Relaxed structures: Pm-3m Cu3Au(100) on P-3c1 Mg4Ta2O9(0001)

5 cells of Cu3Au(100) on 3 of Mg4Ta2O9(0001), with [011] along [11-20]; the film is strained by +1.3% and −2.5% in the plane and +0.8% along its normal. The learned potential PET-MAD placed the film on the substrate, for up to three pairs of terminations. DFT then relaxed up to 6 Å on each side of the interface, with the rest of the substrate held and the rest of the film rigid, and the same atoms of each slab alone.

The interface (20 Au, 60 Cu, 36 Mg, 81 O and 18 Ta atoms), relaxed in r2SCAN+rVV10:
215
Lattice="5.1353 0 0 -2.5676 13.3419 0 0 0 48" pbc="T T F"
Mg 0 2.961 6.765
Mg 2.567 7.409 6.765
Mg 0 11.856 6.765
O 4.188 1.387 7.15
O 1.62 5.834 7.15
O -0.947 10.281 7.15
O 1.677 0.121 7.153
O 1.836 2.927 7.153
O 4.245 4.568 7.153
O -0.732 7.375 7.153
O 1.677 9.015 7.153
O 1.836 11.822 7.153
Ta 2.567 4.443 7.983
Ta -0.001 8.89 7.983
Ta 2.567 13.338 7.983
Mg 2.567 1.479 8.514
Mg -0.001 5.926 8.514
Mg 2.567 10.374 8.514
O 0.746 1.298 9.469
O 3.316 3.148 9.471
O 1.068 4.444 9.469
O 3.314 5.745 9.469
O 0.749 7.596 9.471
O -1.5 8.892 9.469
O 0.746 10.193 9.469
O -1.819 12.043 9.471
O 1.068 13.339 9.469
Mg -0.001 2.964 10.338
Mg 2.567 7.412 10.338
Mg -0.001 11.859 10.338
Ta 0 0 10.963
Ta 2.568 4.447 10.963
Ta 0 8.894 10.963
O 4.387 1.55 11.783
O 1.6 3.025 11.783
O 4.284 4.32 11.783
O 1.819 5.997 11.783
O -0.968 7.472 11.783
O 1.716 8.768 11.783
O -0.748 10.444 11.783
O 1.6 11.919 11.783
O -0.851 13.215 11.783
Mg 2.568 1.482 12.736
Mg 0 5.93 12.736
Mg 2.568 10.377 12.736
Mg 0 2.965 13.187
Mg 2.568 7.412 13.187
Mg 0 11.859 13.187
O 3.419 0.127 14.14
O 0.968 1.423 14.14
O 3.316 2.897 14.14
O 0.851 4.574 14.14
O 3.536 5.87 14.14
O 0.748 7.345 14.14
O -1.716 9.021 14.14
O 0.968 10.317 14.14
O -1.82 11.792 14.14
Ta 0 0 14.95
Ta 2.568 4.447 14.95
Ta 0 8.895 14.95
Mg 2.568 1.482 15.619
Mg 0 5.93 15.619
Mg 2.568 10.377 15.619
O 1.486 0 16.452
O 4.392 1.287 16.452
O 1.825 3.161 16.452
O 4.053 4.447 16.452
O 1.825 5.734 16.452
O -0.743 7.608 16.452
O 1.486 8.895 16.452
O -0.743 10.181 16.452
O 1.825 12.055 16.452
Mg 0 2.965 17.285
Mg 2.568 7.412 17.285
Mg 0 11.859 17.285
Ta 0 0 17.953
Ta 2.568 4.447 17.953
Ta 0 8.895 17.953
O 0.748 1.55 18.763
O 3.536 3.025 18.763
O 0.851 4.32 18.763
O 3.316 5.997 18.763
O 0.968 7.472 18.763
O 3.419 8.768 18.763
O 0.748 10.444 18.763
O -1.6 11.919 18.763
O 0.851 13.215 18.763
Mg 2.568 1.482 19.716
Mg 0 5.93 19.716
Mg 2.568 10.377 19.716
Mg 0 2.965 20.167
Mg 2.568 7.412 20.167
Mg 0 11.859 20.167
O 1.716 0.127 21.12
O 4.167 1.423 21.12
O 1.819 2.897 21.12
O -0.851 4.574 21.12
O 1.6 5.87 21.12
O -0.748 7.345 21.12
O 1.716 9.021 21.12
O -0.968 10.317 21.12
O 1.819 11.792 21.12
Ta 0.003 0.003 21.931
Ta 2.569 4.446 21.927
Ta -0.005 8.892 21.934
Mg 2.567 1.473 22.582
Mg 0.009 5.944 22.583
Mg 2.567 10.372 22.574
O 0.739 1.301 23.421
O 3.318 3.143 23.443
O 1.073 4.453 23.444
O 3.32 5.743 23.429
O 0.779 7.619 23.436
O -1.495 8.893 23.404
O -1.83 12.038 23.425
O 0.761 10.198 23.453
O 1.077 13.328 23.451
Mg 0.016 2.948 24.393
Mg 2.575 7.437 24.385
Mg -0.008 11.852 24.386
Ta 2.586 4.464 24.902
Ta -0.007 8.932 24.919
Ta -2.555 13.295 24.914
O -0.954 7.49 25.626
O -0.84 13.236 25.63
O -0.826 10.426 25.686
O 4.466 1.504 25.772
O 1.626 3.089 25.769
O 4.262 4.297 25.757
O 1.872 5.981 25.769
O 1.623 8.782 25.901
O 1.639 11.957 25.885
Mg 2.598 1.49 26.196
Mg 0.008 5.949 26.205
Mg 2.566 10.365 26.524
Cu 4.714 1.514 28.038
Cu 1.529 3.334 28.042
Cu 4.111 4.069 28.046
Cu 1.472 8.331 28.027
Cu 1.462 12.409 28.034
Cu 2.139 5.909 28.053
Cu -0.904 9.041 28.294
Cu -0.904 11.697 28.251
Cu 2.001 0.845 28.486
Cu -0.574 6.559 28.5
Au 0.652 10.386 29.836
Au 3.205 2.458 29.98
Au 0.638 4.946 29.985
Cu -1.98 10.377 30.047
Cu 0.616 2.334 30.14
Cu 3.184 5.066 30.14
Au 2.987 7.718 30.074
Au -2.138 13.024 30.057
Cu 0.474 7.774 30.252
Cu 0.481 12.99 30.251
Cu 1.824 1.044 31.926
Cu 4.378 1.057 31.937
Cu -0.693 3.705 31.933
Cu 1.875 3.699 31.932
Cu 1.806 6.349 31.942
Cu -0.745 6.363 31.926
Cu -0.768 9.091 31.922
Cu 1.81 9.1 31.933
Cu -0.764 11.665 31.919
Cu 1.815 11.658 31.935
Cu 0.537 2.37 33.805
Au 3.105 2.37 33.805
Au 0.537 5.039 33.805
Cu 3.105 5.039 33.805
Cu 0.537 7.707 33.805
Au 3.105 7.707 33.805
Au 0.537 10.376 33.805
Cu 3.105 10.376 33.805
Au -2.03 13.044 33.805
Cu 0.537 13.044 33.805
Cu 1.821 1.036 35.683
Cu 4.389 1.036 35.683
Cu 1.821 3.705 35.683
Cu 4.389 3.705 35.683
Cu -0.746 6.373 35.683
Cu 1.821 6.373 35.683
Cu -0.746 9.041 35.683
Cu 1.821 9.041 35.683
Cu -0.746 11.71 35.683
Cu 1.821 11.71 35.683
Cu 0.539 2.37 37.55
Au 3.106 2.37 37.539
Au 0.539 5.038 37.539
Cu 3.107 5.039 37.55
Cu 0.539 7.707 37.55
Au 3.106 7.707 37.539
Au 0.539 10.375 37.539
Cu 3.107 10.375 37.55
Au -2.029 13.043 37.539
Cu 0.539 13.044 37.55
Cu 1.823 1.036 39.414
Cu 4.394 1.038 39.414
Cu 1.826 3.707 39.414
Cu 4.39 3.704 39.414
Cu -0.741 6.375 39.414
Cu 1.823 6.373 39.414
Cu -0.745 9.041 39.414
Cu 1.826 9.043 39.414
Cu -0.741 11.712 39.414
Cu 1.823 11.709 39.414
Cu 0.541 2.37 41.151
Cu 3.109 5.038 41.151
Cu 0.541 7.706 41.151
Cu 3.109 10.375 41.151
Cu 0.541 13.043 41.151
Au 3.108 2.369 41.291
Au 0.54 5.037 41.291
Au 3.108 7.705 41.291
Au 0.54 10.374 41.291
Au -2.027 13.042 41.291

The strained slab of Pm-3m Cu3Au(100) alone (20 Au and 60 Cu atoms), relaxed in r2SCAN+rVV10:
80
Lattice="5.1353 0 0 -2.5676 13.3419 0 0 0 26.88" pbc="T T F"
Cu 1.835 1.039 6.915
Cu 4.403 1.039 6.915
Cu 1.836 3.707 6.915
Cu 4.403 3.707 6.915
Cu -0.732 6.375 6.915
Cu 1.835 6.376 6.915
Cu -0.732 9.044 6.915
Cu 1.836 9.044 6.915
Cu -0.732 11.712 6.915
Cu 1.835 11.713 6.915
Cu 0.55 2.373 8.722
Au 3.119 2.373 8.744
Au 0.551 5.041 8.744
Cu 3.118 5.042 8.722
Cu 0.55 7.71 8.722
Au 3.119 7.71 8.744
Au 0.551 10.378 8.744
Cu 3.118 10.378 8.722
Au -2.016 13.046 8.744
Cu 0.55 13.047 8.722
Cu 1.832 1.041 10.614
Cu 4.401 1.04 10.614
Cu 1.833 3.708 10.614
Cu 4.4 3.71 10.614
Cu -0.734 6.377 10.614
Cu 1.832 6.378 10.614
Cu -0.735 9.046 10.614
Cu 1.833 9.045 10.614
Cu -0.734 11.713 10.614
Cu 1.832 11.715 10.614
Cu 0.551 2.375 12.479
Au 3.118 2.375 12.479
Au 0.551 5.043 12.479
Cu 3.118 5.043 12.479
Cu 0.551 7.711 12.479
Au 3.118 7.711 12.479
Au 0.551 10.38 12.479
Cu 3.118 10.38 12.479
Au -2.017 13.048 12.479
Cu 0.551 13.048 12.479
Cu 1.835 1.04 14.358
Cu 4.402 1.04 14.358
Cu 1.835 3.709 14.358
Cu 4.402 3.709 14.358
Cu -0.733 6.377 14.358
Cu 1.835 6.377 14.358
Cu -0.733 9.046 14.358
Cu 1.835 9.046 14.358
Cu -0.733 11.714 14.358
Cu 1.835 11.714 14.358
Cu 0.552 2.374 16.224
Au 3.119 2.374 16.214
Au 0.552 5.042 16.214
Cu 3.12 5.043 16.224
Cu 0.552 7.711 16.224
Au 3.119 7.711 16.214
Au 0.552 10.379 16.214
Cu 3.12 10.38 16.224
Au -2.016 13.048 16.214
Cu 0.552 13.048 16.224
Cu 1.836 1.04 18.088
Cu 4.407 1.042 18.088
Cu 1.84 3.711 18.088
Cu 4.404 3.708 18.088
Cu -0.728 6.379 18.088
Cu 1.836 6.377 18.088
Cu -0.732 9.045 18.088
Cu 1.84 9.048 18.088
Cu -0.728 11.716 18.088
Cu 1.836 11.713 18.088
Cu 0.554 2.374 19.826
Cu 3.122 5.042 19.826
Cu 0.554 7.711 19.826
Cu 3.122 10.379 19.826
Cu 0.554 13.047 19.826
Au 3.121 2.373 19.965
Au 0.553 5.041 19.965
Au 3.121 7.71 19.965
Au 0.553 10.378 19.965
Au -2.014 13.046 19.965

The interface (20 Au, 60 Cu, 36 Mg, 81 O and 18 Ta atoms), relaxed in r2SCAN+rVV10:
215
Lattice="5.1353 0 0 -2.5676 13.3419 0 0 0 48" pbc="T T F"
Mg 0 2.961 6.564
Mg 2.567 7.409 6.564
Mg 0 11.856 6.564
O 4.188 1.387 6.948
O 1.62 5.834 6.948
O -0.947 10.281 6.948
O 1.677 0.121 6.951
O 1.836 2.927 6.951
O 4.245 4.568 6.951
O -0.732 7.375 6.951
O 1.677 9.015 6.951
O 1.836 11.822 6.951
Ta 2.567 4.443 7.782
Ta -0.001 8.89 7.782
Ta 2.567 13.338 7.782
Mg 2.567 1.479 8.313
Mg -0.001 5.926 8.313
Mg 2.567 10.374 8.313
O 0.746 1.298 9.267
O 3.316 3.148 9.27
O 1.068 4.444 9.268
O 3.314 5.745 9.267
O 0.749 7.596 9.27
O -1.5 8.892 9.268
O 0.746 10.193 9.267
O -1.819 12.043 9.27
O 1.068 13.339 9.268
Mg -0.001 2.964 10.136
Mg 2.567 7.412 10.136
Mg -0.001 11.859 10.136
Ta 0 0 10.762
Ta 2.568 4.447 10.762
Ta 0 8.894 10.762
O 4.387 1.55 11.582
O 1.6 3.025 11.582
O 4.284 4.32 11.582
O 1.819 5.997 11.582
O -0.968 7.472 11.582
O 1.716 8.768 11.582
O -0.748 10.444 11.582
O 1.6 11.919 11.582
O -0.851 13.215 11.582
Mg 2.568 1.482 12.535
Mg 0 5.93 12.535
Mg 2.568 10.377 12.535
Mg 0 2.965 12.986
Mg 2.568 7.412 12.986
Mg 0 11.859 12.986
O 3.419 0.127 13.939
O 0.968 1.423 13.939
O 3.316 2.897 13.939
O 0.851 4.574 13.939
O 3.536 5.87 13.939
O 0.748 7.345 13.939
O -1.716 9.021 13.939
O 0.968 10.317 13.939
O -1.82 11.792 13.939
Ta 0 0 14.749
Ta 2.568 4.447 14.749
Ta 0 8.895 14.749
Mg 2.568 1.482 15.418
Mg 0 5.93 15.418
Mg 2.568 10.377 15.418
O 1.486 0 16.25
O 4.392 1.287 16.25
O 1.825 3.161 16.25
O 4.053 4.447 16.25
O 1.825 5.734 16.25
O -0.743 7.608 16.25
O 1.486 8.895 16.25
O -0.743 10.181 16.25
O 1.825 12.055 16.25
Mg 0 2.965 17.083
Mg 2.568 7.412 17.083
Mg 0 11.859 17.083
Ta 0 0 17.752
Ta 2.568 4.447 17.752
Ta 0 8.895 17.752
O 0.748 1.55 18.562
O 3.536 3.025 18.562
O 0.851 4.32 18.562
O 3.316 5.997 18.562
O 0.968 7.472 18.562
O 3.419 8.768 18.562
O 0.748 10.444 18.562
O -1.6 11.919 18.562
O 0.851 13.215 18.562
Mg 2.568 1.482 19.515
Mg 0 5.93 19.515
Mg 2.568 10.377 19.515
Mg 0 2.965 19.966
Mg 2.568 7.412 19.966
Mg 0 11.859 19.966
O 1.716 0.127 20.919
O 4.167 1.423 20.919
O 1.819 2.897 20.919
O -0.851 4.574 20.919
O 1.6 5.87 20.919
O -0.748 7.345 20.919
O 1.716 9.021 20.919
O -0.968 10.317 20.919
O 1.819 11.792 20.919
Ta 0 -0.001 21.732
Ta 2.566 4.447 21.732
Ta 0 8.896 21.729
Mg 2.565 1.482 22.386
Mg 0.002 5.935 22.375
Mg 2.564 10.372 22.377
O 0.739 1.298 23.235
O 3.318 3.156 23.243
O 1.061 4.446 23.233
O 3.323 5.739 23.243
O 0.763 7.604 23.22
O -1.496 8.888 23.222
O 0.741 10.205 23.23
O -1.836 12.041 23.25
O 1.057 13.325 23.239
Mg -0.007 2.967 24.204
Mg 2.572 7.419 24.195
Mg -0.018 11.855 24.214
Ta 5.109 0 24.717
Ta 2.565 4.459 24.717
Ta 0.003 8.89 24.704
O 4.366 1.525 25.518
O 1.596 3.071 25.54
O 1.821 5.977 25.527
O -0.934 7.481 25.515
O 1.691 8.796 25.519
O -0.737 10.403 25.539
O -0.909 13.227 25.548
O 4.206 4.305 25.644
O 1.607 11.983 25.644
Mg 0.006 5.914 26.048
Mg 2.536 1.497 26.05
Mg 2.579 10.392 26.053
Cu 4.066 4.133 28.235
Cu 1.497 12.102 28.237
Au 1.498 4.071 28.278
Au -1.063 12.139 28.263
Au 4.086 1.449 28.364
Au -1.062 6.824 28.382
Au 1.503 9.406 28.378
Cu 1.515 6.747 28.45
Cu -1.058 9.474 28.471
Cu 1.512 1.436 28.612
Cu 2.826 0.046 30.186
Cu 0.207 0.053 30.197
Cu 0.207 2.824 30.205
Cu 2.825 2.835 30.192
Cu 0.209 5.403 30.162
Cu 2.792 5.408 30.171
Cu 0.216 8.114 30.237
Cu 2.779 8.107 30.238
Cu 0.229 10.818 30.175
Cu 2.778 10.824 30.161
Cu 1.51 1.44 32.018
Au 4.075 1.439 32.066
Au 1.507 4.114 32.08
Cu 4.075 4.111 32.076
Au -1.065 6.761 32.076
Cu 1.501 6.771 32.053
Cu -1.066 9.452 32.052
Au 1.504 9.462 32.077
Au -1.06 12.111 32.078
Cu 1.507 12.113 32.077
Cu 0.221 0.106 33.943
Cu 2.789 0.106 33.943
Cu 0.221 2.775 33.943
Cu 2.789 2.775 33.943
Cu 0.221 5.443 33.943
Cu 2.789 5.443 33.943
Cu 0.221 8.112 33.943
Cu 2.789 8.112 33.943
Cu 0.221 10.78 33.943
Cu 2.789 10.78 33.943
Cu 1.505 1.441 35.821
Au 4.073 1.441 35.821
Au 1.505 4.109 35.821
Cu 4.073 4.109 35.821
Au -1.062 6.777 35.821
Cu 1.505 6.777 35.821
Cu -1.062 9.446 35.821
Au 1.505 9.446 35.821
Au -1.062 12.114 35.821
Cu 1.505 12.114 35.821
Cu 0.218 0.103 37.687
Cu 2.788 0.107 37.687
Cu 0.22 2.775 37.687
Cu 2.786 2.771 37.687
Cu 0.218 5.44 37.687
Cu 2.787 5.443 37.687
Cu 0.22 8.112 37.687
Cu 2.786 8.108 37.687
Cu 0.218 10.777 37.687
Cu 2.787 10.78 37.687
Cu 1.506 1.44 39.57
Au 4.075 1.44 39.561
Au 1.507 4.109 39.561
Cu 4.073 4.109 39.57
Au -1.06 6.777 39.561
Cu 1.506 6.777 39.57
Cu -1.062 9.445 39.57
Au 1.507 9.445 39.561
Au -1.06 12.114 39.561
Cu 1.506 12.114 39.57
Cu 0.224 0.106 41.385
Cu 2.791 0.104 41.385
Cu 0.223 2.773 41.385
Cu 2.791 2.774 41.385
Cu 0.224 5.442 41.385
Cu 2.791 5.441 41.385
Cu 0.223 8.11 41.385
Cu 2.791 8.111 41.385
Cu 0.224 10.779 41.385
Cu 2.791 10.778 41.385

The strained slab of Pm-3m Cu3Au(100) alone (20 Au and 60 Cu atoms), relaxed in r2SCAN+rVV10:
80
Lattice="5.1353 0 0 -2.5676 13.3419 0 0 0 26.88" pbc="T T F"
Au 4.055 1.438 6.916
Au 1.488 4.106 6.916
Au -1.08 6.775 6.916
Au 1.488 9.443 6.916
Au -1.08 12.111 6.916
Cu 1.488 1.438 7.053
Cu 4.056 4.106 7.053
Cu 1.488 6.775 7.053
Cu -1.08 9.443 7.053
Cu 1.488 12.111 7.053
Cu 0.203 0.103 8.792
Cu 2.77 0.105 8.792
Cu 0.202 2.774 8.792
Cu 2.771 2.772 8.792
Cu 0.203 5.44 8.792
Cu 2.77 5.442 8.792
Cu 0.202 8.11 8.792
Cu 2.771 8.109 8.792
Cu 0.203 10.777 8.792
Cu 2.77 10.779 8.792
Cu 1.487 1.439 10.658
Au 4.056 1.439 10.666
Au 1.488 4.108 10.666
Cu 4.055 4.108 10.658
Au -1.08 6.776 10.666
Cu 1.487 6.776 10.658
Cu -1.08 9.444 10.658
Au 1.488 9.444 10.666
Au -1.08 12.113 10.666
Cu 1.487 12.113 10.658
Cu 0.202 0.106 12.522
Cu 2.77 0.106 12.522
Cu 0.202 2.774 12.522
Cu 2.77 2.774 12.522
Cu 0.202 5.443 12.522
Cu 2.77 5.443 12.522
Cu 0.202 8.111 12.522
Cu 2.77 8.111 12.522
Cu 0.202 10.78 12.522
Cu 2.77 10.78 12.522
Cu 1.486 1.44 14.4
Au 4.054 1.44 14.4
Au 1.486 4.109 14.4
Cu 4.054 4.109 14.4
Au -1.081 6.777 14.4
Cu 1.486 6.777 14.4
Cu -1.081 9.445 14.4
Au 1.486 9.445 14.4
Au -1.081 12.114 14.4
Cu 1.486 12.114 14.4
Cu 0.199 0.103 16.266
Cu 2.769 0.106 16.266
Cu 0.201 2.775 16.266
Cu 2.767 2.771 16.266
Cu 0.199 5.439 16.266
Cu 2.769 5.443 16.266
Cu 0.201 8.111 16.266
Cu 2.767 8.108 16.266
Cu 0.199 10.776 16.266
Cu 2.769 10.78 16.266
Cu 1.487 1.44 18.149
Au 4.056 1.44 18.14
Au 1.488 4.108 18.14
Cu 4.055 4.108 18.149
Au -1.079 6.776 18.14
Cu 1.487 6.777 18.149
Cu -1.081 9.445 18.149
Au 1.488 9.445 18.14
Au -1.079 12.113 18.14
Cu 1.487 12.113 18.149
Cu 0.205 0.105 19.964
Cu 2.772 0.104 19.964
Cu 0.204 2.772 19.964
Cu 2.772 2.774 19.964
Cu 0.205 5.442 19.964
Cu 2.772 5.441 19.964
Cu 0.204 8.109 19.964
Cu 2.772 8.11 19.964
Cu 0.205 10.779 19.964
Cu 2.772 10.777 19.964
